Relaxed crystal structures

ZrTi7N8 (Fm-3m), relaxed in r2SCAN:
{"group": "Fm-3m", "cell": {"a": 8.569}, "sites": [["Zr", "4a", 0, 0, 0], ["Ti", "4b", 0.5, 0.5, 0.5], ["Ti", "24d", 0, 0.25, 0.25], ["N", "8c", 0.25, 0.25, 0.25], ["N", "24e", 0.2561, 0, 0]]}

Mg2FeTi3N6 (C2/m), relaxed in r2SCAN:
{"group": "C2/m", "cell": {"a": 5.205, "b": 9.012, "c": 5.234, "beta": 109.47}, "sites": [["Fe", "2b", 0, 0.5, 0], ["Mg", "4g", 0, 0.1668, 0], ["Ti", "2c", 0, 0, 0.5], ["Ti", "4h", 0, 0.6669, 0.5], ["N", "4i", 0.2566, 0, 0.2676], ["N", "8j", 0.2544, 0.3339, 0.2656]]}

Mg3NiTi4N8 (R-3m), relaxed in r2SCAN:
{"group": "R-3m", "cell": {"a": 6.007, "c": 14.801}, "sites": [["Ni", "3a", 0, 0, 0], ["Mg", "9e", 0.5, 0, 0], ["Ti", "3b", 0, 0, 0.5], ["Ti", "9d", 0.5, 0, 0.5], ["N", "6c", 0, 0, 0.2433], ["N", "18h", 0.4999, 0.5001, 0.2437]]}

Mg5Co2Ti7N14 (C2/m), relaxed in r2SCAN:
{"group": "C2/m", "cell": {"a": 33.483, "b": 3.001, "c": 6.024, "beta": 116.85}, "sites": [["Mg", "2a", 0, 0, 0], ["Mg", "4i", 0.1435, 0, -0.1495], ["Co", "4i", 0.2866, 0, -0.2773], ["Mg", "4i", 0.4282, 0, -0.4251], ["Ti", "2c", 0, 0, 0.5], ["Ti", "4i", 0.1437, 0, 0.3503], ["Ti", "4i", 0.2841, 0, 0.2217], ["Ti", "4i", 0.4282, 0, 0.075], ["N", "4i", 0.0739, 0, 0.1683], ["N", "4i", 0.2159, 0, 0.023], ["N", "4i", 0.3545, 0, 0.4082], ["N", "4i", 0.4978, 0, 0.2573], ["N", "4i", 0.6412, 0, 0.1075], ["N", "4i", 0.7863, 0, 0.4602], ["N", "4i", 0.9304, 0, 0.3171]]}

Cu2Mg7Ti9N18 (C2/m), relaxed in r2SCAN:
{"group": "C2/m", "cell": {"a": 40.92, "b": 3.024, "c": 6.09, "beta": 111.67}, "sites": [["Mg", "2a", 0, 0, 0], ["Mg", "4i", 0.1121, 0, -0.2126], ["Cu", "4i", 0.2225, 0, -0.4415], ["Mg", "4i", 0.3319, 0, 0.3214], ["Mg", "4i", 0.444, 0, 0.1065], ["Ti", "2c", 0, 0, 0.5], ["Ti", "4i", 0.112, 0, 0.2861], ["Ti", "4i", 0.2246, 0, 0.0715], ["Ti", "4i", 0.3316, 0, 0.8216], ["Ti", "4i", 0.4438, 0, 0.6053], ["N", "4i", 0.0577, 0, 0.1616], ["N", "4i", 0.167, 0, 0.4129], ["N", "4i", 0.2764, 0, 0.1654], ["N", "4i", 0.3896, 0, 0.4817], ["N", "4i", 0.5015, 0, 0.2678], ["N", "4i", 0.6135, 0, 0.0557], ["N", "4i", 0.7226, 0, 0.2935], ["N", "4i", 0.8312, 0, 0.0524], ["N", "4i", 0.9455, 0, 0.3745]]}

Mg3Mn2Ti5N10 (P-1), relaxed in r2SCAN:
{"group": "P-1", "cell": {"a": 3.014, "b": 6.086, "c": 10.946, "alpha": 97.3, "beta": 97.87, "gamma": 90.14}, "sites": [["Mg", "1a", 0, 0, 0], ["Mg", "2i", 0.396, 0.1996, 0.8007], ["Mn", "2i", 0.1803, 0.6001, 0.4002], ["Ti", "1c", 0, 0.5, 0], ["Ti", "2i", 0.2325, 0.1, 0.3984], ["Ti", "2i", 0.4149, 0.6999, 0.8024], ["N", "2i", 0.1004, 0.5348, 0.193], ["N", "2i", 0.1098, 0.0644, 0.205], ["N", "2i", 0.3133, 0.1358, 0.5946], ["N", "2i", 0.3169, 0.6654, 0.6072], ["N", "2i", 0.4997, 0.7355, 0.9947]]}

Li2MgFe2Ti5N10 (Cm), relaxed in r2SCAN:
{"group": "Cm", "cell": {"a": 25.808, "b": 2.996, "c": 6.033, "beta": 125.94}, "sites": [["Mg", "2a", 0.0012, 0, -0.0002], ["Fe", "2a", 0.2004, 0, 0.0025], ["Fe", "2a", 0.3978, 0, 0], ["Li", "2a", 0.6017, 0, 0.0067], ["Li", "2a", 0.7988, 0, -0.0042], ["Ti", "2a", 0.0042, 0, 0.5238], ["Ti", "2a", 0.198, 0, 0.4984], ["Ti", "2a", 0.396, 0, 0.4798], ["Ti", "2a", 0.5995, 0, 0.4984], ["Ti", "2a", 0.8, 0, 0.5054], ["N", "2a", 0.1046, 0, 0.2837], ["N", "2a", 0.3003, 0, 0.2687], ["N", "2a", 0.5007, 0, 0.2646], ["N", "2a", 0.7026, 0, 0.2687], ["N", "2a", 0.9016, 0, 0.2611], ["N", "2a", 0.1, 0, 0.7354], ["N", "2a", 0.301, 0, 0.7347], ["N", "2a", 0.4964, 0, 0.7258], ["N", "2a", 0.6985, 0, 0.7407], ["N", "2a", 0.8983, 0, 0.7345]]}

LiMg3Mn3Ti7N14 (P1), relaxed in r2SCAN:
{"group": "P1", "cell": {"a": 3.016, "b": 6.092, "c": 14.992, "alpha": 96.04, "beta": 95.44, "gamma": 90.98}, "sites": [["Li", "1a", 0, 0, 0], ["Mg", "1a", 0.2845, 0.1432, 0.5746], ["Mg", "1a", 0.7235, 0.858, 0.4303], ["Mg", "1a", 0.8704, 0.4288, 0.7187], ["Mn", "1a", 0.1342, 0.5712, 0.2823], ["Mn", "1a", 0.4489, 0.7118, 0.8627], ["Mn", "1a", 0.5969, 0.2776, 0.1365], ["Ti", "1a", 0.0215, 0.4955, 0.9979], ["Ti", "1a", 0.1742, 0.0648, 0.2822], ["Ti", "1a", 0.3027, 0.635, 0.57], ["Ti", "1a", 0.3967, 0.1977, 0.8627], ["Ti", "1a", 0.5595, 0.7894, 0.1337], ["Ti", "1a", 0.7131, 0.3498, 0.4269], ["Ti", "1a", 0.8253, 0.9297, 0.7155], ["N", "1a", 0.0793, 0.559, 0.1385], ["N", "1a", 0.0954, 0.0274, 0.1469], ["N", "1a", 0.2199, 0.1215, 0.4278], ["N", "1a", 0.2308, 0.5967, 0.4364], ["N", "1a", 0.3687, 0.1641, 0.7215], ["N", "1a", 0.3737, 0.6905, 0.7223], ["N", "1a", 0.4951, 0.2708, 0.996], ["N", "1a", 0.5045, 0.7364, 0.9987], ["N", "1a", 0.6373, 0.8394, 0.2831], ["N", "1a", 0.6441, 0.3147, 0.2916], ["N", "1a", 0.7835, 0.4077, 0.5721], ["N", "1a", 0.7861, 0.8792, 0.5794], ["N", "1a", 0.9138, 0.978, 0.8571], ["N", "1a", 0.9789, 0.4644, 0.8618]]}

AlTi9N12 (C2/m), relaxed in r2SCAN:
{"group": "C2/m", "cell": {"a": 5.121, "b": 8.899, "c": 10.202, "beta": 109.22}, "sites": [["Al", "2a", 0, 0, 0], ["Ti", "4g", 0, 0.3395, 0], ["Ti", "2c", 0, 0, 0.5], ["Ti", "4h", 0, 0.3403, 0.5], ["Ti", "8j", 0.0028, 0.1679, 0.2502], ["N", "4i", 0.77, 0, 0.1159], ["N", "8j", 0.738, 0.3249, 0.12], ["N", "4i", 0.2401, 0, 0.3765], ["N", "8j", 0.26, 0.3272, 0.3776]]}

Mg3Mn2Ti5N10 (Cm), relaxed in r2SCAN:
{"group": "Cm", "cell": {"a": 25.879, "b": 2.998, "c": 6.028, "beta": 125.13}, "sites": [["Mg", "2a", 0, 0, 0], ["Mn", "2a", 0.1985, 0, 0.0044], ["Mg", "2a", 0.4007, 0, -0.0018], ["Mg", "2a", 0.6, 0, 0.0051], ["Ti", "2a", 0.7979, 0, -0.0041], ["Ti", "2a", 0.0007, 0, 0.5004], ["Mn", "2a", 0.1995, 0, 0.5002], ["Ti", "2a", 0.3998, 0, 0.5004], ["Ti", "2a", 0.6018, 0, 0.5041], ["Ti", "2a", 0.7978, 0, 0.4963], ["N", "2a", 0.1037, 0, 0.2749], ["N", "2a", 0.299, 0, 0.2477], ["N", "2a", 0.5026, 0, 0.2687], ["N", "2a", 0.7007, 0, 0.2632], ["N", "2a", 0.8986, 0, 0.254], ["N", "2a", 0.0982, 0, 0.7374], ["N", "2a", 0.2966, 0, 0.7428], ["N", "2a", 0.4967, 0, 0.7296], ["N", "2a", 0.6997, 0, 0.7441], ["N", "2a", 0.8964, 0, 0.7278]]}

Mg3Mn2Ti5N10 (P21/m), relaxed in r2SCAN:
{"group": "P2_1/m", "cell": {"a": 25.894, "b": 3, "c": 6.035, "beta": 125.21}, "sites": [["Mn", "2e", 0.0478, 0.25, -0.0064], ["Mn", "2e", 0.0483, 0.25, 0.4953], ["Ti", "2e", 0.1474, 0.75, -0.0089], ["Ti", "2e", 0.147, 0.75, 0.4901], ["Mg", "2e", 0.2493, 0.25, -0.0088], ["Ti", "2e", 0.2485, 0.25, 0.4934], ["Mg", "2e", 0.349, 0.75, -0.0064], ["Ti", "2e", 0.3495, 0.75, 0.494], ["Mg", "2e", 0.4497, 0.25, -0.0021], ["Ti", "2e", 0.4496, 0.25, 0.4964], ["N", "2e", 0.0493, 0.75, 0.2546], ["N", "2e", 0.0476, 0.75, 0.7359], ["N", "2e", 0.1475, 0.25, 0.2401], ["N", "2e", 0.1451, 0.25, 0.7358], ["N", "2e", 0.2462, 0.75, 0.2445], ["N", "2e", 0.2445, 0.75, 0.7198], ["N", "2e", 0.3507, 0.25, 0.261], ["N", "2e", 0.345, 0.25, 0.722], ["N", "2e", 0.4523, 0.75, 0.2663], ["N", "2e", 0.4461, 0.75, 0.7278]]}

Mg2FeTi3N6 (P2/m), relaxed in r2SCAN:
{"group": "P2/m", "cell": {"a": 15.64, "b": 3.002, "c": 6.034, "beta": 125.04}, "sites": [["Fe", "1a", 0, 0, 0], ["Fe", "1c", 0, 0, 0.5], ["Mg", "2n", 0.1642, 0.5, -0.0049], ["Ti", "2n", 0.1582, 0.5, 0.4978], ["Mg", "2m", 0.3313, 0, -0.0004], ["Ti", "2m", 0.3283, 0, 0.4942], ["Ti", "1e", 0.5, 0.5, 0], ["Ti", "1h", 0.5, 0.5, 0.5], ["N", "2n", 0.0042, 0.5, 0.2518], ["N", "2m", 0.1718, 0, 0.2688], ["N", "2m", 0.1664, 0, 0.7344], ["N", "2n", 0.3392, 0.5, 0.2744], ["N", "2n", 0.338, 0.5, 0.7463], ["N", "2m", 0.5014, 0, 0.2518]]}

Mg2FeTi3N6 (C2/m), relaxed in r2SCAN:
{"group": "C2/m", "cell": {"a": 15.62, "b": 3.004, "c": 6.048, "beta": 125.29}, "sites": [["Fe", "2a", 0, 0, 0], ["Mg", "4i", 0.3329, 0, 0.0003], ["Ti", "2c", 0, 0, 0.5], ["Ti", "4i", 0.3348, 0, 0.5047], ["N", "4i", 0.169, 0, 0.2641], ["N", "4i", 0.5031, 0, 0.2652], ["N", "4i", 0.8379, 0, 0.2714]]}

Mg2FeTi3N6 (Pmma), relaxed in r2SCAN:
{"group": "Pmma", "cell": {"a": 4.271, "b": 10.354, "c": 6.106}, "sites": [["Mg", "4k", 0.25, 0.3313, 0.1631], ["Fe", "2e", 0.25, 0, 0.161], ["Ti", "2f", 0.25, 0.5, 0.6631], ["Ti", "4k", 0.25, 0.1637, 0.6651], ["N", "2e", 0.25, 0, 0.8303], ["N", "2f", 0.25, 0.5, 0.3511], ["N", "4k", 0.25, 0.1597, 0.3472], ["N", "4k", 0.25, 0.3318, 0.8162]]}

Mg2FeTi3N6 (P21/m), relaxed in r2SCAN:
{"group": "P2_1/m", "cell": {"a": 15.622, "b": 3.005, "c": 6.043, "beta": 125.1}, "sites": [["Fe", "2e", 0.0807, 0.25, -0.0018], ["Mg", "2e", 0.2495, 0.75, -0.0036], ["Mg", "2e", 0.4159, 0.25, -0.0028], ["Ti", "2e", 0.0827, 0.25, 0.4973], ["Ti", "2e", 0.2483, 0.75, 0.4925], ["Ti", "2e", 0.4172, 0.25, 0.5007], ["N", "2e", 0.0857, 0.75, 0.2631], ["N", "2e", 0.0796, 0.75, 0.732], ["N", "2e", 0.2527, 0.25, 0.2632], ["N", "2e", 0.2449, 0.25, 0.7265], ["N", "2e", 0.4215, 0.75, 0.269], ["N", "2e", 0.4115, 0.75, 0.7278]]}
